Relaxed structures from a DFT study of a Si dangling bond (backed by two Si and one O) near the interface of HfO2/SiO2 on Si(001)

They can include metastable forms and reference structures, such as a clean host or a free molecule. Learned potentials proposed many of the starting structures, and made any amorphous part.

A reaction's end (H6Hf33O130SSi122), relaxed in r2SCAN:
292
Lattice="10.8885 0 0 0 10.8885 0 1.0762 -0.3654 37.9438" pbc="T T T"
O 2.864 2.714 0.14
O 8.31 8.109 0.204
Si 4.037 3.848 0.278
Si 2.05 7.08 0.338
Si 9.465 9.256 0.256
Si 1.596 1.723 0.406
Si 7.198 6.962 0.499
Si 7.52 1.79 0.566
Si 9.19 3.569 0.604
Si 4.137 9.382 0.552
Si 0.268 8.15 1.524
Si 5.678 2.771 1.646
Si 2.806 0.048 1.653
Si 8.488 0.007 1.711
Si 3.036 5.47 1.7
Si 8.315 5.375 1.793
Si 5.65 8.149 1.816
Si 0.11 2.754 1.851
Si 4.279 1.374 2.984
Si 9.803 6.788 2.983
Si 1.518 9.521 3.022
Si 1.571 4.157 3.058
Si 7.053 9.565 3.067
Si 9.789 1.284 3.192
Si 6.932 4.091 3.157
Si 4.34 6.764 3.162
Si 5.636 0.019 4.392
Si 2.935 2.739 4.376
Si 8.355 2.695 4.44
Si 0.222 5.481 4.435
Si 2.914 8.176 4.398
Si 8.426 8.156 4.374
Si 0.25 10.829 4.509
Si 5.653 5.437 4.554
Si 1.612 1.368 5.789
Si 6.987 1.355 5.789
Si 4.255 4.063 5.82
Si 9.739 4.083 5.773
Si 1.569 6.833 5.791
Si 7.068 6.825 5.805
Si 4.29 9.533 5.769
Si 9.739 9.487 5.813
Si 8.363 -0.012 7.125
Si 0.219 2.722 7.135
Si 2.914 5.462 7.144
Si 5.67 8.181 7.141
Si 2.956 0.011 7.163
Si 5.642 2.715 7.152
Si 8.4 5.44 7.167
Si 0.211 8.149 7.176
Si 4.318 1.367 8.535
Si 9.722 1.353 8.483
Si 1.565 4.106 8.501
Si 7.005 4.075 8.505
Si 4.3 6.801 8.499
Si 9.747 6.797 8.547
Si 1.576 9.521 8.507
Si 7.029 9.537 8.514
Si 11.061 -0.029 9.838
Si 2.959 2.775 9.846
Si 5.696 0.014 9.881
Si 8.352 2.699 9.86
Si 5.653 5.438 9.87
Si 11.101 5.434 9.896
Si 2.957 8.173 9.865
Si 8.371 8.168 9.888
Si 1.566 1.372 11.084
Si 9.686 4.076 11.207
Si 1.589 6.814 11.227
Si 6.992 6.808 11.235
Si 4.356 9.528 11.211
Si 7.03 1.351 11.297
Si 4.321 4.097 11.282
Si 9.71 9.529 11.277
Si 2.97 0.079 12.416
Si 11.064 2.648 12.443
Si 2.968 5.508 12.615
Si 8.342 5.453 12.588
Si 5.682 8.175 12.644
Si 11.114 8.167 12.591
Si 8.332 -0.046 12.708
Si 5.681 2.721 12.67
Si 1.531 4.034 13.72
Si 1.671 9.601 13.762
Si 4.283 1.305 13.947
Si 9.789 1.318 13.939
Si 9.736 6.808 13.945
Si 7.015 4.114 14.043
Si 4.254 6.913 14.059
Si 7.003 9.476 14.168
Si 2.625 2.512 15.078
Si 10.943 5.176 15.086
Si 0.56 0.179 15.18
Si 8.732 2.962 15.2
Si 3.279 8.766 15.238
Si 5.849 5.761 15.322
Si 5.096 10.393 15.258
Si 8.242 7.841 15.471
O 1.57 1.385 15.626
O 9.849 4.076 15.691
O 7.061 6.758 15.779
H 0.849 5.803 16.166
O 3.053 3.338 16.411
O 8.18 2.182 16.526
O 11.198 10.241 16.579
H 5.372 -0.062 16.659
O 5.098 5.415 16.727
O 2.488 8.644 16.703
O 8.911 8.103 16.956
Si 1.282 9.356 17.552
O 6.473 3.562 17.881
Si 7.853 2.724 18.016
Si 2.586 3.385 17.961
O 10.024 5.914 17.985
O 1.062 3.978 18.083
Si 5.306 4.654 18.128
Si 9.782 7.504 18.199
O 11.223 8.241 18.239
O 9.218 3.475 18.511
O 2.679 1.896 18.561
O 3.822 4.212 18.645
Si 10.495 4.5 18.649
O 1.962 10.26 18.708
O 7.428 1.516 18.976
O 5.941 5.58 19.295
Si 2.068 0.768 19.527
O 8.995 7.741 19.627
O 0.568 1.296 19.886
O 6.666 10.079 19.98
O 10.72 4.762 20.218
Si 7.53 0.554 20.255
O 9.129 0.274 20.424
Si 6.381 5.199 20.81
O 2.933 0.596 20.874
Si 10.388 1.049 21.048
O 7.826 4.542 21.08
Si 9.192 8.002 21.221
Hf 5.994 8.813 21.313
O 5.279 4.165 21.438
O 6.378 6.673 21.508
O 7.081 1.216 21.649
O 10.362 8.968 21.573
O 3.248 5.769 21.657
Hf 9.713 4.479 21.828
O 10.026 2.432 21.893
O 4.14 8.243 21.873
O 9.318 6.595 22.078
O 1.542 7.708 22.142
O 7.854 8.584 22.052
O 2.842 3.155 22.165
Si 3.881 4.376 22.19
O 11.04 0.295 22.328
Si 3.006 7.196 22.362
O 5.384 10.292 22.57
Hf 3.142 1.048 22.789
O 11.286 4.829 23.142
Hf 0.685 9.245 23.115
Hf 7.578 6.652 23.331
O 2.576 9.966 23.281
Hf 6.572 0.863 23.534
O 4.898 1.975 23.576
O 1.582 1.826 23.732
O 3.832 4.613 23.847
O 6.464 5.024 23.814
O 8.854 4.879 23.947
Hf 10.427 1.554 23.951
O 8.401 2 24.001
O 3.34 7.219 24.037
O 5.873 7.631 24.032
Hf 4.43 9.207 24.118
Hf 1.837 3.841 24.171
O 11.454 7.839 24.65
Hf 10.422 6.045 24.732
O 10.62 10.613 24.719
O 8.723 7.466 24.787
O 6.213 10.16 24.884
O 3.71 0.351 25.043
Hf 7.495 3.622 25.007
Hf 5.033 5.938 24.977
O 10.99 3.089 25.252
O 6.574 1.685 25.541
O 1.373 5.493 25.463
Hf 4.534 2.216 25.713
O 2.709 3.024 25.896
O 5.579 4.025 25.923
Hf 2.151 7.33 26
O 3.706 8.787 26.017
O 6.691 6.285 26.32
O 3.756 6.038 26.501
O 8.592 9.777 26.518
O 9.78 6.005 26.606
Hf 6.809 -0.234 26.749
O 1.444 0.789 26.833
Hf 8.289 7.597 26.782
Hf 10.511 10.436 26.773
O 7.983 3.772 26.901
O 1.269 9.133 26.852
Hf 3.01 10.488 26.89
O 9.908 1.467 27.015
Hf 0.931 2.73 27.155
O 4.677 0.906 27.341
O 6.47 8.831 27.544
Hf 6.498 4.933 27.891
O 9.962 7.952 28.016
O 1.942 6.92 28.057
O 7.253 1.144 28.182
O 10.375 3.926 28.198
O 2.227 3.814 28.313
Hf 8.862 2.508 28.36
O 4.894 3.685 28.45
Hf 3.373 5.489 28.488
O 8.014 6.181 28.549
Hf 9.949 5.867 28.75
O 2.773 9.719 28.846
O 10.607 10.349 28.849
O 5.219 6.413 28.85
Hf 0.825 8.524 28.959
Hf 5.583 1.886 29.195
O 0.912 1.886 29.317
O 7.285 3.477 29.399
Hf 5.762 8.36 29.386
O 5.393 10.508 29.648
O 3.709 1.521 29.884
O 11.082 6.944 30.098
Hf 2.342 2.989 30.197
O 9.264 1.884 30.257
O 7.419 8.286 30.304
O 2.908 5.123 30.373
Hf 3.579 10.381 30.506
Hf 10.888 0.513 30.555
O 9.519 4.678 30.743
O 4.427 8.513 30.916
O 0.916 9.394 30.852
O 5.843 2.481 31.235
Hf 7.92 3.243 31.381
O 1.9 0.93 31.579
O 1.046 3.723 31.635
Si 7.756 8.407 31.88
Si 10.568 4.531 31.955
O 3.499 3.399 32.06
O 7.048 4.893 32.091
O 9.213 7.848 32.139
Hf 11.209 7.892 32.127
O 2.385 7.232 32.232
O 9.913 0.12 32.282
O 7.507 9.942 32.324
Hf 2.51 5.222 32.45
Si 4.81 2.591 32.5
O 7.817 1.71 32.625
O 11.225 5.839 32.619
O 3.076 9.85 32.622
O 6.56 7.556 32.656
Si 8.439 0.26 32.91
O 4.22 1.104 32.859
Si 2.686 0.493 32.96
O 4.718 5.991 32.967
Hf 4.068 8.011 32.977
O 9.767 3.612 33.068
Si 6.37 5.948 33.072
O 5.422 3.299 33.837
O 11.178 8.702 33.941
O 1.891 0.8 34.298
O 2.379 5.149 34.418
O 8.261 0.082 34.543
O 7.145 5.862 34.511
H 6.536 9.805 34.558
Si 9.986 3.468 34.724
O 3.26 7.59 34.778
S 5.264 9.508 34.897
O 11.502 2.905 35.087
O 9.194 7.493 35.239
O 3.484 2.525 35.334
O 8.801 2.527 35.253
O 9.603 4.933 35.283
Si 1.945 1.962 35.439
Si 5.105 2.801 35.37
Si 2.347 6.413 35.424
Si 10.714 8.118 35.361
O 6.217 1.595 35.525
Si 8.447 6.073 35.473
Si 7.828 1.271 35.561
H 5.592 8.386 35.555
O 11.72 6.909 35.743
O 5.424 3.809 36.616
O 10.793 9.203 36.602
O 1.857 1.263 36.902
O 2.851 5.914 36.894
O 7.828 6.011 36.978
O 8.175 0.787 37.052
H 10.746 3.629 37.218
H 6 9.685 37.433
O 4.186 7.898 37.843

A reaction's end (H6Hf33O130SSi122), relaxed in r2SCAN:
292
Lattice="10.8885 0 0 0 10.8885 0 1.0762 -0.3654 37.9438" pbc="T T T"
O 2.85 8.172 0.006
O 2.877 2.698 0.123
O 8.258 8.14 0.181
Si 4.03 3.85 0.278
Si 4.035 9.239 0.308
Si 9.438 9.259 0.26
Si 1.598 1.718 0.388
Si 1.872 6.931 0.397
H 5.449 0.253 0.453
Si 7.197 6.944 0.477
Si 7.566 1.851 0.553
Si 9.228 3.608 0.598
H 5.898 10.67 0.822
Si 2.829 0 1.525
Si 5.688 2.79 1.635
Si 0.176 8.104 1.558
Si 8.481 0.027 1.704
Si 2.992 5.413 1.73
Si 5.596 8.136 1.706
Si 0.117 2.741 1.847
Si 8.31 5.381 1.799
Si 4.256 1.352 2.923
Si 9.75 6.778 3.028
Si 1.523 9.505 2.952
Si 7.006 9.546 3.01
Si 1.548 4.12 3.09
Si 4.309 6.774 3.116
Si 9.782 1.283 3.187
Si 6.922 4.1 3.152
Si 5.609 0.008 4.35
Si 2.925 2.697 4.365
Si 8.341 2.693 4.431
Si 0.2 5.467 4.445
Si 2.892 8.174 4.368
Si 8.369 8.156 4.37
Si 5.627 5.452 4.524
Si 0.259 10.812 4.468
Si 4.27 9.527 5.744
Si 1.597 1.344 5.781
Si 6.966 1.341 5.759
Si 4.241 4.054 5.789
Si 9.719 4.072 5.777
Si 1.557 6.829 5.775
Si 7.031 6.822 5.804
Si 9.724 9.485 5.778
Si 8.351 -0.018 7.099
Si 0.204 2.706 7.125
Si 5.628 2.708 7.127
Si 2.9 5.451 7.123
Si 5.641 8.179 7.133
Si 2.941 -0.005 7.154
Si 8.375 5.435 7.158
Si 11.078 8.143 7.153
Si 9.703 1.343 8.47
Si 4.303 1.361 8.517
Si 1.551 4.097 8.485
Si 6.985 4.064 8.492
Si 4.279 6.791 8.487
Si 9.73 6.792 8.532
Si 1.556 9.509 8.493
Si 7.016 9.532 8.495
Si 11.044 -0.037 9.825
Si 8.336 2.692 9.848
Si 2.945 2.768 9.832
Si 5.684 0.01 9.864
Si 5.636 5.43 9.857
Si 11.086 5.427 9.88
Si 2.936 8.162 9.854
Si 8.355 8.163 9.874
Si 1.551 1.365 11.071
Si 9.672 4.069 11.195
Si 1.572 6.804 11.218
Si 6.977 6.8 11.222
Si 4.342 9.52 11.194
Si 7.016 1.344 11.286
Si 4.306 4.09 11.272
Si 9.694 9.522 11.266
Si 2.956 0.071 12.403
Si 11.051 2.642 12.433
Si 8.329 5.447 12.578
Si 2.954 5.501 12.607
Si 5.669 8.168 12.632
Si 11.099 8.16 12.581
Si 8.32 -0.052 12.698
Si 5.668 2.716 12.66
Si 1.519 4.027 13.713
Si 1.658 9.595 13.752
Si 4.269 1.299 13.934
Si 9.776 1.312 13.932
Si 9.723 6.802 13.937
Si 7.002 4.107 14.036
Si 4.242 6.907 14.051
Si 6.992 9.469 14.158
Si 2.615 2.507 15.072
Si 10.93 5.17 15.077
Si 0.549 0.174 15.172
Si 8.72 2.955 15.196
Si 3.269 8.762 15.229
Si 5.085 10.388 15.245
Si 5.839 5.756 15.317
Si 8.233 7.835 15.466
O 1.56 1.381 15.618
O 9.836 4.072 15.684
O 7.052 6.753 15.772
H 0.835 5.798 16.157
O 3.048 3.329 16.407
O 8.174 2.177 16.526
H 5.36 -0.066 16.646
O 11.191 10.24 16.574
O 5.094 5.41 16.725
O 2.483 8.646 16.698
O 8.903 8.094 16.953
Si 1.277 9.357 17.548
O 6.472 3.56 17.883
Si 7.852 2.721 18.017
Si 2.584 3.38 17.957
O 10.021 5.912 17.987
O 1.061 3.976 18.079
Si 5.305 4.652 18.128
Si 9.778 7.502 18.197
O 11.218 8.24 18.234
O 9.218 3.472 18.509
O 2.675 1.893 18.562
O 3.82 4.207 18.641
Si 10.495 4.497 18.649
O 1.956 10.259 18.707
O 7.429 1.518 18.984
O 5.94 5.578 19.296
Si 2.065 0.765 19.529
O 8.998 7.743 19.629
O 0.566 1.292 19.895
O 6.663 10.083 19.991
O 10.723 4.756 20.218
Si 7.529 0.557 20.265
O 9.127 0.273 20.435
Si 6.387 5.2 20.81
O 2.933 0.595 20.878
Si 10.387 1.048 21.058
O 7.832 4.545 21.08
Si 9.199 8.003 21.223
Hf 5.998 8.814 21.325
O 5.286 4.168 21.443
O 6.385 6.675 21.509
O 10.372 8.966 21.576
O 7.082 1.22 21.66
O 3.255 5.772 21.665
Hf 9.719 4.479 21.83
O 10.029 2.433 21.901
O 4.144 8.247 21.874
O 9.326 6.595 22.08
O 7.862 8.585 22.056
O 2.854 3.157 22.172
Si 3.891 4.38 22.197
O 1.548 7.708 22.154
O 11.035 0.293 22.34
Si 3.014 7.2 22.37
O 5.389 10.295 22.586
Hf 3.152 1.048 22.791
O 11.293 4.827 23.146
Hf 0.692 9.248 23.123
Hf 7.586 6.654 23.333
O 2.583 9.97 23.29
Hf 6.58 0.862 23.548
O 4.906 1.974 23.59
O 1.591 1.825 23.733
O 6.472 5.026 23.821
O 3.841 4.618 23.854
Hf 10.435 1.554 23.962
O 8.41 1.998 24.012
O 8.861 4.881 23.951
O 3.348 7.226 24.045
O 5.881 7.635 24.033
Hf 4.436 9.212 24.133
Hf 1.846 3.841 24.174
Hf 10.431 6.049 24.733
O 11.461 7.846 24.661
O 10.637 10.616 24.737
O 8.73 7.47 24.788
O 6.22 10.161 24.903
Hf 7.503 3.624 25.014
Hf 5.043 5.942 24.983
O 3.718 0.35 25.061
O 11.002 3.087 25.26
O 1.381 5.496 25.464
O 6.583 1.688 25.553
Hf 4.545 2.215 25.725
O 2.719 3.025 25.899
O 5.588 4.029 25.932
Hf 2.156 7.333 26.008
O 3.718 8.786 26.033
O 6.699 6.292 26.324
O 3.761 6.042 26.505
O 8.602 9.788 26.525
O 9.792 6.013 26.607
Hf 6.817 -0.232 26.769
Hf 8.299 7.606 26.786
Hf 10.523 10.434 26.791
O 1.46 0.789 26.853
O 7.998 3.777 26.905
O 1.286 9.137 26.869
Hf 3.024 10.488 26.91
O 9.928 1.467 27.036
Hf 0.944 2.73 27.159
O 4.695 0.904 27.356
O 6.499 8.832 27.574
Hf 6.512 4.936 27.895
O 9.979 7.967 28.014
O 1.942 6.917 28.066
O 7.27 1.149 28.198
O 10.395 3.932 28.197
O 2.248 3.811 28.315
Hf 8.88 2.515 28.374
O 4.909 3.684 28.459
Hf 3.383 5.493 28.488
O 8.029 6.193 28.546
Hf 9.963 5.876 28.747
O 5.227 6.409 28.851
O 2.788 9.723 28.87
O 10.628 10.352 28.877
Hf 0.843 8.532 28.976
Hf 5.6 1.893 29.209
O 0.939 1.886 29.343
O 7.305 3.491 29.402
Hf 5.767 8.347 29.411
O 5.41 10.499 29.668
O 3.733 1.518 29.901
O 11.074 6.964 30.111
Hf 2.37 2.992 30.194
O 9.291 1.907 30.269
O 2.91 5.143 30.374
O 7.388 8.228 30.381
Hf 3.606 10.369 30.535
Hf 10.91 0.514 30.581
O 9.543 4.698 30.72
O 4.421 8.495 30.93
O 0.944 9.385 30.884
O 5.859 2.518 31.238
Hf 7.936 3.272 31.389
O 1.951 0.876 31.605
O 1.066 3.715 31.634
Si 10.591 4.537 31.931
Si 7.721 8.422 31.951
O 3.515 3.409 32.059
O 7.065 4.949 32.064
Hf 11.178 7.897 32.141
O 9.186 7.866 32.203
O 9.891 0.11 32.269
O 2.409 7.247 32.28
O 7.473 9.969 32.334
Hf 2.53 5.217 32.449
Si 4.836 2.619 32.51
O 7.82 1.731 32.617
O 11.249 5.844 32.599
O 3.204 9.857 32.726
O 6.517 7.604 32.768
Si 8.421 0.273 32.917
O 4.261 1.139 32.884
Si 2.747 0.499 32.998
O 9.771 3.627 33.035
O 4.723 5.971 32.962
Hf 4.056 7.984 33.025
Si 6.376 5.955 33.093
O 5.441 3.339 33.844
O 11.192 8.733 33.941
O 1.915 0.81 34.309
O 2.397 5.178 34.41
O 8.291 0.123 34.546
O 7.188 5.827 34.502
Si 10.001 3.494 34.694
O 3.362 7.58 34.853
O 11.51 2.918 35.055
O 8.784 2.597 35.218
O 9.673 4.973 35.238
O 9.22 7.506 35.245
O 3.49 2.557 35.325
Si 1.953 1.989 35.431
Si 5.114 2.832 35.375
Si 10.732 8.147 35.363
Si 7.84 1.319 35.538
O 6.229 1.633 35.539
Si 8.483 6.076 35.459
Si 2.38 6.411 35.452
O 11.77 6.965 35.735
S 5.823 9.123 36.217
H 7.027 9.649 36.487
O 5.413 3.841 36.624
O 10.795 9.222 36.613
O 1.844 1.299 36.894
O 2.763 5.797 36.916
O 8.248 0.862 37.025
O 7.89 5.943 36.965
H 10.782 3.685 37.215

A reaction's end (H6Hf33O130SSi122), relaxed in r2SCAN:
292
Lattice="10.8885 0 0 0 10.8885 0 1.0762 -0.3654 37.9438" pbc="T T T"
O 2.864 2.715 0.14
O 8.308 8.112 0.203
Si 4.037 3.849 0.277
Si 2.05 7.082 0.338
Si 9.465 9.257 0.255
Si 1.596 1.724 0.406
Si 7.198 6.963 0.499
Si 7.521 1.791 0.565
Si 9.19 3.57 0.603
Si 4.138 9.384 0.551
Si 0.268 8.152 1.523
Si 5.679 2.772 1.645
Si 2.807 0.049 1.653
Si 8.489 0.009 1.711
Si 3.036 5.471 1.699
Si 8.315 5.376 1.792
Si 5.651 8.15 1.815
Si 0.11 2.755 1.85
Si 4.279 1.375 2.984
Si 9.803 6.79 2.982
Si 1.519 9.522 3.022
Si 1.571 4.159 3.057
Si 7.053 9.566 3.067
Si 9.789 1.285 3.192
Si 6.932 4.093 3.156
Si 4.34 6.765 3.162
Si 5.636 0.021 4.392
Si 2.935 2.74 4.376
Si 8.355 2.696 4.439
Si 0.222 5.483 4.435
Si 2.914 8.177 4.397
Si 8.426 8.157 4.373
Si 0.25 10.83 4.509
Si 5.653 5.438 4.554
Si 1.612 1.369 5.789
Si 6.988 1.356 5.789
Si 4.255 4.064 5.82
Si 9.74 4.084 5.773
Si 1.569 6.834 5.791
Si 7.068 6.826 5.805
Si 4.29 9.534 5.769
Si 9.739 9.489 5.813
Si 8.363 -0.011 7.125
Si 0.219 2.723 7.135
Si 2.914 5.463 7.144
Si 5.67 8.181 7.141
Si 2.956 0.012 7.163
Si 5.642 2.716 7.152
Si 8.4 5.441 7.166
Si 0.211 8.149 7.175
Si 4.318 1.367 8.535
Si 9.722 1.354 8.482
Si 1.565 4.107 8.501
Si 7.005 4.075 8.505
Si 4.3 6.802 8.499
Si 9.748 6.798 8.547
Si 1.576 9.522 8.507
Si 7.029 9.538 8.514
Si 11.061 -0.028 9.838
Si 2.959 2.776 9.846
Si 5.696 0.014 9.881
Si 8.352 2.7 9.86
Si 5.654 5.439 9.87
Si 11.101 5.434 9.895
Si 2.957 8.174 9.865
Si 8.371 8.169 9.888
Si 1.566 1.373 11.084
Si 9.686 4.077 11.207
Si 1.589 6.814 11.227
Si 6.992 6.809 11.235
Si 4.356 9.528 11.211
Si 7.031 1.352 11.296
Si 4.321 4.098 11.282
Si 9.71 9.53 11.277
Si 2.97 0.079 12.416
Si 11.064 2.648 12.443
Si 2.968 5.508 12.615
Si 8.342 5.454 12.588
Si 5.682 8.175 12.644
Si 11.114 8.167 12.591
Si 8.332 -0.046 12.707
Si 5.681 2.721 12.67
Si 1.531 4.034 13.72
Si 1.671 9.601 13.762
Si 4.283 1.306 13.947
Si 9.789 1.318 13.939
Si 9.736 6.809 13.945
Si 7.015 4.115 14.043
Si 4.254 6.914 14.059
Si 7.003 9.477 14.169
Si 2.625 2.513 15.078
Si 10.943 5.176 15.086
Si 0.56 0.179 15.18
Si 8.732 2.962 15.2
Si 3.279 8.767 15.238
Si 5.849 5.762 15.323
Si 5.096 10.394 15.258
Si 8.242 7.841 15.471
O 1.57 1.386 15.626
O 9.85 4.076 15.691
O 7.061 6.758 15.779
H 0.849 5.803 16.166
O 3.053 3.338 16.411
O 8.179 2.182 16.526
O 11.198 10.242 16.579
H 5.372 -0.062 16.659
O 5.098 5.415 16.727
O 2.488 8.644 16.703
O 8.911 8.103 16.956
Si 1.282 9.356 17.552
O 6.473 3.562 17.882
Si 7.853 2.723 18.016
Si 2.586 3.385 17.961
O 10.024 5.914 17.985
O 1.062 3.978 18.083
Si 5.306 4.654 18.129
Si 9.782 7.504 18.2
O 11.222 8.241 18.239
O 9.218 3.475 18.511
O 2.679 1.896 18.561
O 3.821 4.212 18.645
Si 10.495 4.5 18.65
O 1.962 10.26 18.708
O 7.428 1.515 18.975
O 5.941 5.58 19.296
Si 2.068 0.768 19.527
O 8.995 7.741 19.627
O 0.567 1.296 19.886
O 6.665 10.079 19.98
O 10.72 4.762 20.219
Si 7.529 0.553 20.255
O 9.128 0.273 20.425
Si 6.381 5.198 20.81
O 2.933 0.596 20.875
Si 10.388 1.048 21.049
O 7.826 4.541 21.08
Si 9.192 8.002 21.221
Hf 5.993 8.812 21.313
O 5.279 4.165 21.438
O 6.378 6.673 21.508
O 7.08 1.216 21.649
O 10.362 8.967 21.573
O 3.248 5.768 21.657
Hf 9.713 4.479 21.828
O 10.026 2.432 21.893
O 4.14 8.243 21.873
O 9.318 6.594 22.078
O 1.542 7.707 22.142
O 7.854 8.584 22.052
O 2.842 3.154 22.166
Si 3.881 4.376 22.191
O 11.04 0.294 22.329
Si 3.006 7.196 22.362
O 5.384 10.292 22.571
Hf 3.142 1.047 22.789
O 11.286 4.829 23.142
Hf 0.685 9.245 23.115
Hf 7.578 6.652 23.331
O 2.576 9.966 23.282
Hf 6.572 0.863 23.534
O 4.898 1.975 23.577
O 1.582 1.825 23.733
O 3.832 4.613 23.848
O 6.464 5.023 23.814
O 8.854 4.878 23.947
Hf 10.427 1.554 23.952
O 8.401 1.999 24.001
O 3.34 7.219 24.037
O 5.873 7.631 24.032
Hf 4.43 9.206 24.118
Hf 1.837 3.84 24.171
Hf 10.422 6.044 24.733
O 11.454 7.838 24.65
O 10.62 10.612 24.719
O 8.723 7.465 24.787
O 6.213 10.16 24.884
O 3.71 0.351 25.043
Hf 7.495 3.621 25.007
Hf 5.033 5.937 24.978
O 10.99 3.088 25.252
O 6.574 1.685 25.541
O 1.373 5.492 25.463
Hf 4.534 2.216 25.713
O 2.709 3.023 25.896
O 5.579 4.025 25.923
Hf 2.151 7.33 26.001
O 3.706 8.787 26.017
O 6.691 6.285 26.32
O 3.756 6.038 26.502
O 8.592 9.776 26.519
O 9.78 6.005 26.606
Hf 6.809 -0.234 26.749
O 1.444 0.788 26.833
Hf 8.289 7.596 26.782
Hf 10.511 10.435 26.774
O 7.983 3.772 26.902
O 1.269 9.132 26.852
Hf 3.01 10.488 26.89
O 9.908 1.467 27.015
Hf 0.931 2.729 27.155
O 4.677 0.905 27.341
O 6.47 8.831 27.544
Hf 6.498 4.933 27.891
O 9.962 7.951 28.017
O 1.942 6.92 28.057
O 7.253 1.143 28.182
O 10.375 3.926 28.198
O 2.226 3.813 28.313
Hf 8.862 2.507 28.36
O 4.894 3.685 28.45
Hf 3.373 5.488 28.488
O 8.014 6.18 28.549
Hf 9.949 5.867 28.75
O 2.773 9.719 28.846
O 10.607 10.348 28.849
O 5.218 6.412 28.85
Hf 0.825 8.524 28.959
Hf 5.583 1.885 29.195
O 0.912 1.885 29.317
O 7.285 3.476 29.399
Hf 5.761 8.359 29.386
O 5.393 10.507 29.648
O 3.709 1.52 29.884
O 11.083 6.944 30.098
Hf 2.342 2.988 30.197
O 9.264 1.884 30.258
O 7.42 8.286 30.303
O 2.908 5.122 30.374
Hf 3.579 10.38 30.506
Hf 10.887 0.512 30.555
O 9.518 4.678 30.743
O 4.427 8.512 30.917
O 0.916 9.394 30.852
O 5.842 2.481 31.235
Hf 7.919 3.242 31.381
O 1.9 0.93 31.579
O 1.045 3.723 31.635
Si 7.756 8.406 31.878
Si 10.567 4.53 31.955
O 3.498 3.399 32.06
O 7.047 4.892 32.091
O 9.213 7.847 32.139
Hf 11.209 7.892 32.127
O 2.385 7.231 32.231
O 9.913 0.119 32.282
O 7.507 9.941 32.324
Hf 2.509 5.221 32.45
Si 4.81 2.59 32.5
O 7.816 1.709 32.625
O 11.225 5.838 32.62
O 3.077 9.849 32.621
O 6.561 7.555 32.655
Si 8.438 0.259 32.91
O 4.22 1.103 32.859
Si 2.685 0.493 32.96
O 4.719 5.991 32.968
Hf 4.068 8.009 32.976
O 9.767 3.612 33.068
Si 6.371 5.947 33.071
O 5.422 3.298 33.837
O 11.178 8.703 33.94
O 1.892 0.799 34.298
O 2.38 5.15 34.418
O 8.26 0.081 34.543
O 7.145 5.861 34.51
H 6.538 9.798 34.56
Si 9.987 3.467 34.724
O 3.258 7.592 34.778
S 5.263 9.507 34.894
O 11.503 2.904 35.086
O 9.194 7.493 35.237
O 3.484 2.524 35.333
O 8.802 2.525 35.252
O 9.603 4.932 35.283
Si 1.945 1.962 35.438
Si 5.105 2.801 35.37
Si 2.347 6.414 35.424
Si 10.713 8.118 35.36
O 6.218 1.595 35.526
Si 8.447 6.072 35.473
Si 7.828 1.27 35.56
H 5.584 8.387 35.559
O 11.72 6.909 35.743
O 5.424 3.809 36.615
O 10.793 9.204 36.601
O 1.858 1.263 36.902
O 2.851 5.916 36.893
O 7.828 6.013 36.978
O 8.176 0.786 37.052
H 10.746 3.63 37.217
H 6.002 9.686 37.432
O 4.187 7.9 37.842
